Relaxed structures: amorphous SiO2/HfO2 with an oxide layer of 75% Ag and 25% Ac

Each slab has the added oxide between SiO2 below and HfO2 above. Learned potentials melted, quenched and relaxed it. DFT then relaxed only its middle, for up to 12 steps.

A slab (Ac2Ag6Hf24O102Si24), relaxed in r2SCAN:
158
Lattice="10.5 0 0 0 10.5 0 0 0 29" pbc="T T F"
O 0.666 5.363 5.382
O 9.705 2.914 5.464
O 4.953 0.424 5.823
O 2.442 7.147 5.752
O 10.183 0.298 5.891
O 7.594 1.298 5.902
O 0.193 8.203 5.988
O 2.316 9.972 5.989
Si 9.18 1.547 6.241
Si 10.303 4.247 6.198
O 4.221 5.457 6.23
Si 0.956 6.766 6.205
O 5.508 2.968 6.358
Si 6.073 1.426 6.505
O 6.653 5.391 6.495
O 4.506 8.368 6.45
Si 0.749 9.684 6.454
Si 3.874 9.891 6.525
O 9.153 5.271 6.656
Si 3.725 6.947 6.688
Si 5.353 4.503 6.875
O 0.578 3.699 7.519
Si 7.882 5.614 7.501
O 9.308 1.839 7.839
O 0.909 6.389 7.804
O 6.154 0.969 8.07
O 0.769 9.697 8.087
O 3.804 10.355 8.089
O 7.91 7.113 8.151
O 3.369 6.848 8.284
O 5.13 4.514 8.496
Si 10.492 2.656 8.614
O 7.689 4.542 8.722
Si 4.909 0.551 9.039
O 1.204 1.643 8.992
Si 2.011 6.292 8.99
Si 0.802 0.093 9.448
O 4.305 1.92 9.638
Si 6.278 4.771 9.629
O 2.244 4.87 9.717
Ag 7.848 1.875 9.846
O 9.837 3.419 9.846
Si 8.065 6.992 9.799
O 9.844 0.086 10.208
O 9.396 6.088 10.21
O 1.679 7.341 10.203
O 6.663 6.225 10.266
O 8.179 8.464 10.347
O 5.442 10.136 10.254
O 1.914 9.963 10.427
O 5.809 3.777 10.809
Si 9.812 4.67 10.888
Si 4.618 2.648 11.05
Si 1.556 8.584 11.257
Si 9.01 9.505 11.303
O 7.723 0.293 11.401
Si 2.338 4.664 11.368
O 3.22 3.264 11.589
Si 6.108 0.139 11.673
O 0.704 4.536 11.71
O 10.482 8.71 11.675
O 8.541 4.284 11.834
O 5.364 1.565 12.008
O 2.952 5.763 12.282
O 2.537 8.538 12.55
Ag 4.747 6.546 12.894
O 8.439 9.009 12.888
O 5.882 9.609 12.875
Si 8.655 4.276 13.439
O 6.589 7.232 13.683
Si 7.019 8.782 13.737
Ag 9.627 0.075 13.787
O 2.707 0.366 13.89
O 8.462 2.822 13.991
Si 2.502 9.295 14.048
O 9.425 5.439 14.091
Ag 0.071 7.136 14.139
O 1.001 8.931 14.605
Ag 6.84 5.582 14.926
Ac 2.113 2.245 15.188
O 3.541 8.695 15.211
O 7.209 9.386 15.217
O 10.421 1.251 15.317
Ag 3.471 6.427 15.437
O 3.388 4.317 15.947
Hf 8.978 2.544 15.977
O 0.065 3.741 16.16
O 7.377 4.003 16.156
Ac 0.096 9.607 16.788
O 2.265 0.331 16.973
O 8.417 0.83 17.059
O 5.25 0.243 17.244
Hf 6.993 9.703 17.217
Hf 3.658 9.41 17.259
O 5.473 8.21 17.544
O 2.041 8.139 17.554
O 8.569 8.418 17.59
O 1.944 2.732 17.698
O 5.32 2.762 17.731
Hf 3.651 3.976 17.861
O 8.894 3.187 18.021
Hf 0.373 4.106 18.103
Hf 6.882 4.075 18.084
O 5.104 5.293 18.284
O 10.319 5.992 18.442
O 2.181 5.157 18.637
O 0.07 0.473 18.902
O 7.437 5.81 18.878
O 7.102 0.266 19.132
Hf 5.287 1.291 19.14
O 3.581 0.084 19.201
Hf 1.932 1.312 19.158
Hf 8.792 1.455 19.17
Hf 1.741 7.033 19.159
Hf 5.534 7.034 19.174
Hf 8.852 7.223 19.16
O 3.654 7.741 19.635
O 3.612 2.687 19.668
O 7.049 2.78 19.686
O 0.23 2.878 19.717
O 0.13 8.169 19.709
O 7.091 8.16 19.77
O 1.868 1.596 21.334
O 5.371 1.594 21.329
O 8.87 1.598 21.329
O 1.877 6.847 21.316
O 5.371 6.845 21.327
O 8.87 6.848 21.32
O 1.876 4.122 21.518
O 5.374 4.121 21.519
O 8.874 4.125 21.517
O 1.874 9.377 21.513
O 5.375 9.373 21.526
O 8.872 9.375 21.52
Hf 0.123 3.01 21.814
Hf 3.624 3.006 21.813
Hf 7.124 3.008 21.808
Hf 0.123 8.262 21.799
Hf 3.623 8.259 21.805
Hf 7.124 8.259 21.81
Hf 1.873 0.341 22.914
Hf 5.374 0.345 22.915
Hf 8.874 0.346 22.913
Hf 1.876 5.599 22.902
Hf 5.375 5.592 22.91
Hf 8.875 5.597 22.905
O 0.117 1.642 23.291
O 3.623 1.638 23.289
O 7.121 1.639 23.284
O 3.626 4.448 23.335
O 7.125 4.446 23.333
O 0.125 4.453 23.332
O 0.125 6.893 23.27
O 3.618 6.89 23.28
O 7.127 6.888 23.282
O 0.126 9.698 23.33
O 3.62 9.696 23.334
O 7.126 9.696 23.341

A slab (Ac2Ag6Hf24O102Si24), relaxed in r2SCAN:
158
Lattice="10.5 0 0 0 10.5 0 0 0 29" pbc="T T F"
O 8.241 4.316 5.36
O 5.349 4.508 5.492
O 0.232 5.026 5.479
O 10.277 2.437 5.881
O 2.716 5.594 5.893
O 0.695 7.567 5.95
Si 9.689 3.949 6.065
O 0.072 10.287 6.128
Si 6.854 4.629 6.175
O 8.18 1.117 6.322
Si 1.188 6.043 6.297
O 2.595 9.152 6.309
Si 3.985 4.705 6.418
O 5.634 1.477 6.542
Si 0.996 9.025 6.616
Si 9.772 1.103 6.68
O 3.477 3.138 6.657
O 6.851 6.189 6.684
O 5.046 8.304 7.121
Si 7.044 1.832 7.237
O 6.988 3.467 7.326
Si 4.295 1.884 7.354
Si 3.743 9.258 7.458
Si 5.669 6.847 7.624
O 3.729 0.395 7.671
O 9.613 4.097 7.693
O 4.532 5.652 7.669
O 0.929 5.877 7.908
O 0.747 9.041 8.227
O 9.845 1.242 8.331
O 7.288 1.22 8.733
O 4.702 2.615 8.738
Si 10.188 5.199 8.731
O 3.22 8.6 8.851
O 8.946 6.193 9.016
O 6.398 7.083 9.049
Si 8.731 1.338 9.528
Si 1.748 9.136 9.555
Si 7.814 7 9.825
O 8.396 8.494 9.924
O 0.398 4.614 10.036
Si 4.436 3.275 10.183
O 3.114 4.253 10.166
Ag 3.531 6.492 10.154
O 8.451 2.699 10.373
O 2.373 10.329 10.477
O 9.249 0.229 10.598
O 5.92 3.876 10.597
O 0.562 8.569 10.558
Si 9.566 9.153 10.827
Si 1.611 4.205 11.081
O 4.074 2.198 11.305
Si 7.206 3.122 11.338
O 7.463 6.445 11.288
O 3.364 8.204 11.572
O 1.34 2.855 11.788
Si 3.174 9.777 11.843
O 4.783 10.35 11.946
O 6.575 1.768 12.014
O 1.852 5.556 11.987
Si 5.005 1.423 12.357
O 7.83 4.137 12.417
O 9.255 8.756 12.368
Ag 4.973 7.3 12.526
Si 7.558 5.691 12.739
Ag 6.858 9.585 12.866
O 2.487 10.144 13.226
O 6.158 5.842 13.546
O 8.798 6.406 13.503
Si 1.641 5.975 13.559
O 0.785 7.429 13.608
Si 9.7 7.767 13.623
Ag 1.567 1.957 13.72
O 4.594 1.73 13.848
O 3.122 6.399 14.172
O 0.825 4.909 14.37
Ag 8.698 0.182 14.835
O 8.133 2.155 14.753
O 9.268 8.613 14.927
Hf 4.709 5.477 15.217
Ag 7.227 8.149 15.236
Ac 3.008 8.838 15.294
O 3.308 4.042 15.453
O 5.953 3.808 15.55
O 5.282 7.47 15.596
Hf 3.991 2.25 15.688
Si 7.028 2.53 15.821
O 2.207 1.407 15.983
O 6.021 1.232 16.095
Ac 0.857 4.357 16.684
O 1.547 9.338 16.944
O 2.116 6.645 17.154
O 4.561 9.483 17.185
O 7.538 3.07 17.282
O 4.621 5.688 17.27
O 10.097 2.271 17.402
O 9.895 6.176 17.516
Hf 0.739 0.625 17.628
O 4.622 2.54 17.642
Hf 5.54 7.699 17.726
O 9.78 9.579 17.683
Hf 5.692 0.429 18.034
O 7.029 6.216 17.997
Hf 0.586 7.794 17.959
Hf 6.018 4.335 18.116
O 6.862 9.101 18.288
O 2.283 4.221 18.705
O 7.458 0.958 18.91
O 2.029 1.198 18.899
Hf 8.803 2.556 19.028
Hf 3.046 6.1 19.064
Hf 8.714 5.851 19.153
Hf 8.572 9.713 19.219
Hf 3.338 2.568 19.268
O 4.614 7.417 19.41
O 7.446 4.169 19.472
O 9.943 4.248 19.534
O 1.651 7.415 19.533
O 9.92 0.8 19.593
O 4.715 0.939 19.634
O 4.698 4.302 19.63
O 9.465 7.779 19.556
O 3.45 2.513 21.276
O 8.699 2.506 21.277
O 3.449 6.008 21.276
O 8.698 6.01 21.276
O 3.448 9.506 21.275
O 8.698 9.509 21.277
O 0.729 2.507 21.472
O 5.978 2.508 21.474
O 0.727 6.003 21.473
O 5.978 6.009 21.471
O 0.725 9.506 21.473
O 5.979 9.508 21.473
Hf 4.866 0.757 21.757
Hf 10.114 0.758 21.759
Hf 4.864 4.258 21.759
Hf 10.114 4.255 21.76
Hf 4.864 7.759 21.758
Hf 10.113 7.755 21.759
Hf 2.202 2.507 22.863
Hf 7.451 2.507 22.863
Hf 2.201 6.005 22.863
Hf 7.45 6.008 22.862
Hf 2.2 9.505 22.86
Hf 7.452 9.508 22.864
O 3.498 0.759 23.228
O 8.748 0.76 23.234
O 3.498 4.26 23.235
O 8.745 4.258 23.231
O 3.499 7.757 23.233
O 8.749 7.758 23.235
O 1.057 0.757 23.286
O 6.306 0.757 23.288
O 1.055 4.255 23.289
O 6.304 4.259 23.287
O 1.057 7.755 23.283
O 6.307 7.76 23.285

A slab (Ac2Ag6Hf24O102Si24), relaxed in r2SCAN:
158
Lattice="10.5 0 0 0 10.5 0 0 0 29" pbc="T T F"
O 6.974 1.133 5.189
O 1.548 0.157 5.413
O 4.211 0.313 5.37
O 9.504 0.503 5.379
O 8.792 3.213 5.379
Si 8.408 1.641 5.777
O 10.424 8.464 5.907
Si 5.689 0.572 6.04
O 9.564 5.928 6.027
Si 2.854 0.858 6.085
Si 0.152 10.073 6.072
O 3.076 2.492 6.16
Si 8.686 4.574 6.324
O 7.142 5.053 6.306
O 6.045 9.573 6.534
Si 9.586 7.378 6.804
O 4.683 4.481 6.922
O 8.088 7.968 6.903
O 5.433 1.809 7.076
Si 4.251 2.934 7.222
O 8.391 1.663 7.412
Si 5.97 5.375 7.369
O 5.741 6.997 7.448
Si 6.633 8.383 7.446
O 2.651 0.529 7.695
O 0.215 10.229 7.708
O 0.504 2.255 7.75
O 9.149 4.119 7.818
Si 9.465 2.589 8.214
Si 1.196 0.878 8.329
O 10.138 7.206 8.337
O 2.003 5.286 8.541
O 3.826 2.789 8.761
O 6.43 4.784 8.805
O 6.766 9.087 8.889
Si 0.936 6.381 9.19
Si 2.893 4.08 9.372
O 9.038 2.309 9.759
O 4.399 10.487 9.757
O 1.599 0.658 9.893
O 1.892 7.493 9.886
Si 5.471 9.266 10.004
O 4.123 4.831 10.147
Ag 9.02 8.923 10.091
O 1.786 3.317 10.156
O 4.525 7.939 10.171
Si 5.733 4.619 10.289
O 0.156 5.616 10.386
O 6.407 3.157 10.625
Si 3.039 0.295 10.671
Si 7.98 2.89 10.898
O 8.415 7.024 10.911
Si 3.067 7.874 10.962
O 8.698 4.279 11.297
Si 9.311 5.82 11.3
O 2.719 9.387 11.42
O 6.266 9.566 11.356
O 6.106 5.62 11.494
O 3.343 1.301 11.891
O 7.989 1.796 12.066
Ac 0.934 3.371 12.229
O 3.119 7.05 12.33
O 9.914 5.786 12.85
Si 6.664 9.237 12.886
Si 6.264 6.085 13.042
O 8.185 9.843 13.008
O 2.648 4.611 13.069
Si 8.623 0.891 13.248
O 6.631 7.66 13.174
O 10.191 1.197 13.307
Si 3.264 5.971 13.577
O 7.467 5.211 13.719
Hf 3.516 0.992 13.921
O 4.888 5.847 13.852
O 5.681 10.077 13.885
O 1.958 2.142 14.147
Si 9.053 5.191 14.114
O 9.727 3.736 14.462
O 8.018 1.357 14.709
O 2.569 6.443 14.994
O 2.824 10.069 15.06
O 4.863 1.769 15.175
Hf 0.22 1.974 15.195
O 9.238 5.992 15.495
Hf 6.456 0.553 15.602
O 10.42 0.024 15.842
O 7.623 9.473 16.21
O 1.712 1.746 16.632
Hf 1.826 10.182 16.723
Hf 1.819 6.287 16.824
O 9.617 2.528 16.949
Ag 4.075 2.803 16.897
O 1.071 4.374 16.919
Ag 7.757 7.413 16.899
Hf 9.383 4.681 17.065
Hf 8.92 0.257 17.265
O 1.796 8.278 17.45
O 7.041 1.079 17.463
O 7.573 5.149 17.797
O 10.359 6.441 17.81
Ag 5.489 5.813 17.989
O 3.312 6.253 18.135
O 3.402 10.245 18.208
O 0.271 0.646 18.308
Hf 0.862 2.705 18.319
O 2.898 2.773 18.708
O 8.898 9.539 18.853
O 10.054 4.178 19.085
Hf 2.886 8.263 19.322
Hf 3.077 1.016 19.741
Ac 6.559 10.104 19.739
Ag 7.104 4.293 19.832
Hf 10.171 6.096 19.769
Ag 3.525 4.729 19.878
O 4.766 8.083 19.875
O 1.752 9.819 20.104
Hf 10.242 10.469 20.133
O 1.438 7.027 20.206
O 8.579 1.172 20.31
O 4.926 1.405 20.273
O 1.203 1.843 20.27
O 8.553 6.963 20.266
O 3.198 3.426 21.872
O 6.71 3.423 21.875
O 10.206 3.425 21.875
O 3.202 8.673 21.867
O 6.71 8.673 21.869
O 10.205 8.674 21.868
O 3.2 0.896 22.067
O 6.706 0.896 22.064
O 10.203 0.897 22.07
O 3.204 6.145 22.068
O 6.702 6.144 22.064
O 10.201 6.144 22.068
Hf 1.452 7.259 22.35
Hf 1.452 2.012 22.359
Hf 4.953 2.01 22.351
Hf 8.454 2.014 22.357
Hf 4.954 7.26 22.352
Hf 8.453 7.262 22.35
Hf 3.201 4.674 23.459
Hf 6.703 4.676 23.458
Hf 10.202 4.675 23.461
Hf 3.202 9.921 23.454
Hf 6.705 9.925 23.454
Hf 10.203 9.922 23.455
O 1.454 3.378 23.835
O 4.95 3.379 23.823
O 8.458 3.379 23.834
O 1.455 8.625 23.824
O 4.954 8.628 23.823
O 8.456 8.628 23.825
O 1.452 0.568 23.885
O 4.953 0.569 23.877
O 8.452 0.571 23.884
O 1.451 5.821 23.882
O 4.954 5.822 23.885
O 8.449 5.823 23.882

A slab (Ac2Ag6Hf24O102Si24), relaxed in r2SCAN:
158
Lattice="10.5 0 0 0 10.5 0 0 0 29" pbc="T T F"
O 3.003 5.303 5.216
O 2.218 7.992 5.249
O 0.328 6.162 5.449
O 0.389 10.054 5.486
O 3.007 0.001 5.779
O 3.948 2.685 5.77
Si 1.937 6.441 5.754
O 8.006 0.011 5.907
O 5.602 4.932 5.996
O 9.13 8.247 5.975
Si 1.809 9.397 6.011
Si 4.059 4.326 6.062
O 8.254 5.712 6.214
Si 9.542 6.713 6.327
Si 9.46 9.825 6.27
Si 3.913 1.186 6.488
O 5.473 0.71 6.644
Si 6.841 5.403 6.993
Si 6.946 0.243 7.15
O 2.064 6.485 7.379
O 3.537 4.511 7.543
O 1.465 8.93 7.574
O 6.519 6.773 7.817
O 9.767 10.467 7.76
O 3.166 1.264 7.934
O 10.076 6.903 7.854
O 7.048 4.171 8.049
O 6.835 9.361 8.02
O 7.665 1.368 8.102
Si 1.074 7.456 8.214
Si 9.141 1.09 8.776
Si 6.793 7.977 8.876
O 10.055 2.446 9.012
Si 3.223 4.226 9.105
O 1.629 3.956 9.273
Si 3.325 1.366 9.529
O 3.961 2.878 9.722
Si 7.393 4.121 9.718
O 8.143 7.792 9.691
O 1.08 7.582 9.776
O 5.587 8.305 9.907
Si 0.833 2.739 9.979
O 3.604 5.522 9.99
O 4.101 0.076 10.146
O 1.816 1.441 10.134
O 8.696 0.682 10.301
O 6.796 2.701 10.34
O 8.873 4.074 10.431
O 7 5.57 10.382
Si 4.506 9.107 10.782
O 3.311 8.034 10.897
Si 8.039 6.758 10.957
Si 7.655 1.587 11.205
O 9.636 6.414 11.167
Si 0.517 7.239 11.247
Si 3.27 6.457 11.271
O 0.419 3.11 11.507
O 1.722 6.248 11.807
Si 9.428 3.655 11.931
O 6.8 0.487 12.011
O 0.361 8.57 12.128
O 7.422 7.464 12.228
O 8.501 2.365 12.342
O 4.893 9.344 12.336
O 4.293 6.101 12.448
Ag 8.752 9.273 12.495
O 9.485 4.6 13.211
Si 5.799 10.391 13.158
Ag 1.075 4.888 13.748
O 4.905 1.024 13.824
Ag 1.471 8.886 13.794
Ag 8.02 6.167 13.925
Ag 2.728 1.033 13.971
Si 4.519 5.649 13.991
Ag 5.643 2.953 14.053
O 5.965 5.003 14.243
O 3.235 4.655 14.336
O 6.668 9.627 14.307
O 4.305 6.947 14.964
O 2.339 9.084 15.626
O 1.895 2.12 15.691
O 7.406 7.524 15.792
Si 6.896 9.041 15.814
Hf 2.7 3.844 16.112
Hf 3.751 8.034 16.429
O 1.121 5.028 16.481
O 4.656 4.159 16.63
O 7.987 9.986 16.567
O 5.41 9.248 16.697
Ac 8.003 5.407 16.932
Ac 1.224 0.25 17.108
O 3.33 6.674 17.933
O 9.769 1.523 18.002
O 9.883 6.72 18.035
O 3.21 1.398 18.118
O 6.129 6.537 18.068
O 2.945 9.211 18.221
O 6.403 0.978 18.32
O 2.714 4.13 18.258
Hf 8.382 0.124 18.373
Hf 4.767 4.968 18.374
Hf 0.831 5.235 18.432
Hf 4.623 0.025 18.509
O 6.688 3.97 18.549
O 9.659 4.148 18.508
O 10.164 9.521 18.731
O 7.817 8.958 19.422
Hf 9.703 7.831 19.623
Hf 6.298 2.468 19.726
Hf 10.056 2.578 19.716
Hf 2.809 2.651 19.73
Hf 6.431 7.555 19.739
Hf 3.122 7.751 19.652
O 4.882 8.942 19.755
O 4.598 3.646 19.934
O 1.202 6.858 19.974
O 1.173 1.324 20.142
O 1.13 3.875 20.052
O 4.626 1.159 20.229
O 8.198 1.529 20.158
O 4.597 6.425 20.212
O 8.14 6.524 20.231
O 2.9 7.71 21.842
O 6.404 7.713 21.841
O 9.907 7.71 21.839
O 2.9 2.462 21.858
O 6.397 2.463 21.855
O 9.898 2.464 21.855
O 2.904 5.18 22.041
O 6.402 5.183 22.034
O 9.902 5.183 22.039
O 2.902 10.435 22.046
O 6.401 10.437 22.049
O 9.903 10.436 22.043
Hf 1.152 1.051 22.337
Hf 4.651 1.052 22.341
Hf 8.152 1.052 22.338
Hf 1.153 6.297 22.321
Hf 4.652 6.299 22.32
Hf 8.152 6.301 22.319
Hf 2.902 3.715 23.44
Hf 6.401 3.719 23.435
Hf 9.9 3.716 23.437
Hf 2.901 8.959 23.429
Hf 6.402 8.961 23.431
Hf 9.904 8.959 23.427
O 1.147 2.417 23.812
O 4.653 2.42 23.815
O 8.15 2.422 23.811
O 1.152 7.662 23.797
O 4.655 7.667 23.793
O 8.155 7.668 23.793
O 1.152 4.86 23.855
O 4.653 4.864 23.855
O 8.149 4.866 23.854
O 1.152 10.104 23.859
O 4.649 10.107 23.864
O 8.155 10.108 23.859

A slab (Ac2Ag6Hf24O102Si24), relaxed in r2SCAN:
158
Lattice="10.5 0 0 0 10.5 0 0 0 29" pbc="T T F"
O 2.867 2.865 5.518
O 5.545 3.432 5.484
O 0.218 3.483 5.48
O 0.972 0.906 5.616
O 7.656 1.917 5.553
O 0.403 8.743 5.673
O 8.999 10.304 5.673
O 10.279 6.094 5.79
O 8.203 4.44 5.889
Si 1.363 2.436 6.007
Si 7.058 3.302 6.101
Si 9.795 4.607 6.24
O 2.228 7.192 6.203
Si 0.024 10.211 6.194
Si 7.805 0.562 6.418
Si 4.264 2.882 6.364
Si 0.621 7.326 6.413
O 6.435 10.212 6.414
O 4.045 9.175 6.663
O 4.459 1.349 6.893
Si 3.308 7.849 7.212
Si 5.028 10.358 7.196
O 4.31 6.599 7.501
O 1.403 2.57 7.628
O 4.238 3.925 7.621
O 6.815 3.069 7.672
O 0.079 10.281 7.832
O 10.083 4.404 7.852
O 8.265 0.832 7.963
O 2.075 5.135 8.033
O 0.199 7.421 7.998
Si 3.682 5.298 8.255
Si 1.043 3.939 8.428
O 2.537 8.238 8.6
O 5.268 10.115 8.775
Si 9.358 0.05 8.884
Si 7.244 2.406 9.048
O 8.353 9.212 9.128
Si 1.015 8.125 9.284
O 4.332 5.52 9.74
O 8.15 3.472 9.755
O 6.639 7.106 9.902
O 0.303 9.407 9.937
O 6.082 1.848 9.97
O 1.288 3.797 9.995
O 9.324 1.095 10.126
Si 7.631 8.38 10.311
Si 5.084 9.553 10.277
O 3.622 2.623 10.384
O 4.348 8.134 10.421
Si 5.149 6.707 10.507
O 1.253 7.108 10.559
O 4.234 0.198 11.014
O 1.287 1.471 11.019
Si 4.809 1.743 11.039
Si 2.147 2.891 11.035
O 6.551 9.437 10.985
Si 8.446 3.769 11.344
Si 10.209 1.556 11.426
O 8.677 7.881 11.425
O 8.312 5.335 11.488
O 9.915 3.156 11.623
Ag 1.962 9.909 11.774
O 5.175 6.304 12.072
Si 1.286 7.044 12.184
O 7.447 2.973 12.26
Si 8.804 6.573 12.394
O 2.299 3.321 12.54
O 5.123 1.975 12.578
O 2.57 6.138 12.617
O 10.41 6.224 12.627
O 9.859 0.861 12.81
O 1.263 8.344 13.123
Si 4.045 6.455 13.273
O 8.001 6.699 13.758
Ag 6.2 8.554 13.801
Ag 0.451 4.511 13.877
O 4.031 7.923 13.925
Hf 6.892 2.134 13.961
Ac 3.353 2.231 14.377
O 4.367 5.346 14.407
O 6.377 0.302 14.623
O 1.698 0.378 14.729
Ag 8.769 8.342 14.719
Hf 10.309 1.232 14.756
O 5.616 3.098 15.007
O 8.553 2.511 15.053
O 1.079 2.893 15.124
O 9.339 10.175 15.421
Ac 2.167 8.718 15.495
Hf 5.037 4.708 16.172
Hf 6.18 10.429 16.559
O 4.674 9.056 16.651
O 3.305 3.772 16.785
O 10.183 1.554 17.002
O 6.863 4.301 17.099
O 10.162 4.265 17.094
O 10.467 8.576 17.15
O 4.956 1.347 17.157
Hf 1.299 2.818 17.152
Hf 8.467 3.023 17.24
O 4.219 6.212 17.245
O 7.656 1.175 17.438
O 7.484 9.097 17.404
Hf 9.213 10.201 17.511
O 2.263 1.237 17.845
O 2.363 8.664 18.166
Hf 4.204 8.288 18.435
Hf 3.217 5.064 18.727
O 1.541 6.254 18.724
Hf 3.923 1.414 18.779
O 1.587 3.766 18.869
Hf 10.419 4.921 19.006
Hf 0.558 8.147 18.98
O 9.061 3.381 19.224
Ag 6.554 4.725 19.176
O 4.189 3.316 19.449
Ag 7.009 8.42 19.353
O 9.798 9.83 19.388
O 4.387 10.058 19.442
O 9.591 6.714 19.466
O 4.226 6.612 19.597
O 0.425 1.389 21.139
O 5.674 1.388 21.137
O 0.426 4.889 21.14
O 5.676 4.89 21.139
O 0.426 8.388 21.138
O 5.676 8.388 21.139
O 3.147 1.387 21.333
O 8.397 1.386 21.332
O 3.147 4.885 21.334
O 8.398 4.885 21.334
O 3.148 8.384 21.334
O 8.397 8.385 21.334
Hf 4.261 3.135 21.622
Hf 9.512 3.135 21.622
Hf 4.262 6.635 21.623
Hf 9.511 6.636 21.622
Hf 4.26 10.136 21.621
Hf 9.511 10.136 21.621
Hf 1.675 1.384 22.722
Hf 6.924 1.384 22.722
Hf 1.675 4.884 22.725
Hf 6.926 4.884 22.724
Hf 1.676 8.383 22.724
Hf 6.925 8.383 22.723
O 0.379 3.138 23.096
O 2.821 3.134 23.148
O 5.63 3.138 23.094
O 8.071 3.134 23.147
O 0.379 6.639 23.098
O 2.82 6.632 23.147
O 5.629 6.638 23.098
O 8.07 6.633 23.146
O 0.38 10.138 23.096
O 2.821 10.134 23.145
O 5.629 10.139 23.095
O 8.071 10.134 23.145

A slab (Ac2Ag6Hf24O102Si24), relaxed in r2SCAN:
158
Lattice="10.5 0 0 0 10.5 0 0 0 29" pbc="T T F"
O 1.528 5.65 5.338
O 10.086 7.745 5.437
O 2.357 2.89 5.539
O 7.409 8.107 5.525
O 4.692 8.739 5.478
O 2.846 0.21 5.586
O 0.362 1.265 5.613
O 3.949 4.829 5.962
Si 0.961 7.053 6.019
O 2.122 8.178 5.957
O 8.904 10.155 6.006
Si 1.901 1.433 6.101
Si 2.369 4.428 6.092
O 8.444 2.309 6.238
Si 8.849 8.543 6.158
Si 3.306 9.261 6.185
O 6.804 4.389 6.251
Si 5.981 8.136 6.289
Si 9.491 1.085 6.458
Si 5.364 5.053 6.732
O 5.612 6.641 6.772
Si 8.04 3.655 7.061
O 9.398 4.539 7.313
O 1.598 4.3 7.548
O 0.579 6.617 7.536
O 6.166 9.104 7.596
O 1.927 1.31 7.734
O 8.875 8.168 7.732
O 3.611 9.394 7.784
O 9.86 1.13 8.045
Si 0.256 5.11 8.051
O 5.057 4.369 8.163
O 7.438 3.297 8.539
Si 4.966 9.235 8.675
Si 0.757 1.27 8.85
Si 9.877 8.814 9.123
O 0.582 9.968 9.084
Si 6.202 4.141 9.296
O 4.49 7.927 9.508
Ag 7.788 1.181 9.641
O 0.13 5.039 9.634
O 5.268 10.408 9.79
O 6.664 5.519 9.972
O 10.446 7.568 10.026
O 8.668 9.508 9.975
O 0.821 2.117 10.153
O 2.363 6.318 10.167
O 5.665 3.119 10.374
Si 0.767 6.251 10.542
Si 3.547 7.318 10.688
O 3.129 2.936 11.043
O 6.959 7.888 11.045
Si 6.333 6.433 11.313
Si 5.485 0.057 11.447
Si 1.795 2.148 11.484
O 4.707 6.528 11.519
O 2.57 8.386 11.471
Si 8.047 9.042 11.456
Si 4.643 2.942 11.623
O 7.061 10.365 11.716
O 2.222 0.613 11.798
O 5.082 1.471 12.088
O 0.589 5.728 12.076
O 4.499 9.608 12.285
Si 2.851 9.711 12.41
O 0.923 3.002 12.52
O 7.036 5.775 12.585
O 9.112 8.774 12.55
O 4.803 3.984 12.781
O 9.105 4.166 13.051
Si 0.229 4.404 13.061
Si 8.043 5.231 13.771
O 2.296 9.514 13.871
O 0.787 4.703 14.515
O 3.96 6.341 14.47
O 8.915 6.325 14.52
Hf 4.928 4.696 14.611
Ag 8.249 8.869 14.59
Ac 1.38 7.285 14.739
O 6.974 4.499 14.796
Ag 5.12 8.032 14.989
Ag 2.148 0.483 15.513
Ag 5.004 1.125 15.463
O 3.878 3.332 15.502
O 6.418 9.618 15.614
O 10.326 8.67 15.888
Ag 7.32 6.769 16.135
O 2.917 8.192 16.299
Ac 10.317 3.595 16.691
O 1.87 2.137 17.034
O 8.214 2.519 17.35
O 1.815 4.963 17.387
O 5.107 5.095 17.397
Hf 3.365 3.533 17.488
O 8.451 5.141 17.515
O 8.587 10.464 17.503
O 5.25 2.556 17.575
Hf 6.783 9.408 17.584
O 4.909 10.453 17.573
Hf 10.126 9.112 17.742
O 1.547 9.992 17.793
Hf 3.451 9.009 17.933
Hf 6.827 3.782 17.978
O 5.416 7.96 18.159
O 8.204 8.002 18.192
O 0.127 7.329 18.59
O 10.389 2.277 18.882
Hf 1.55 1.118 19.026
Hf 8.605 1.311 19.05
Hf 1.599 6.027 19.086
Hf 4.911 6.262 19.056
Hf 8.786 6.29 19.076
O 3.105 7.406 19.108
Hf 5.051 1.255 19.161
O 3.254 2.315 19.155
O 6.866 2.513 19.534
O 3.381 4.919 19.523
O 6.809 5.343 19.508
O 6.776 10.404 19.458
O 10.342 5.033 19.593
O 3.366 10.335 19.628
O 10.233 10.322 19.581
O 1.569 0.996 21.215
O 5.07 0.995 21.217
O 8.573 0.998 21.216
O 1.573 6.245 21.214
O 5.071 6.245 21.212
O 8.571 6.247 21.214
O 1.575 3.719 21.41
O 5.073 3.718 21.411
O 8.573 3.72 21.41
O 1.577 8.97 21.412
O 5.074 8.969 21.412
O 8.573 8.97 21.411
Hf 3.324 4.833 21.698
Hf 6.823 4.834 21.698
Hf 10.324 4.834 21.697
Hf 3.326 10.084 21.702
Hf 6.823 10.084 21.701
Hf 10.325 10.084 21.699
Hf 1.574 2.247 22.799
Hf 5.074 2.248 22.801
Hf 8.574 2.248 22.799
Hf 1.575 7.497 22.798
Hf 5.073 7.496 22.799
Hf 8.572 7.498 22.798
O 3.321 0.956 23.171
O 6.823 0.955 23.171
O 10.324 0.951 23.171
O 3.324 3.397 23.228
O 6.824 3.396 23.225
O 10.324 3.393 23.222
O 3.325 6.205 23.168
O 6.822 6.204 23.169
O 10.322 6.202 23.169
O 3.324 8.646 23.23
O 6.823 8.645 23.227
O 10.324 8.642 23.222
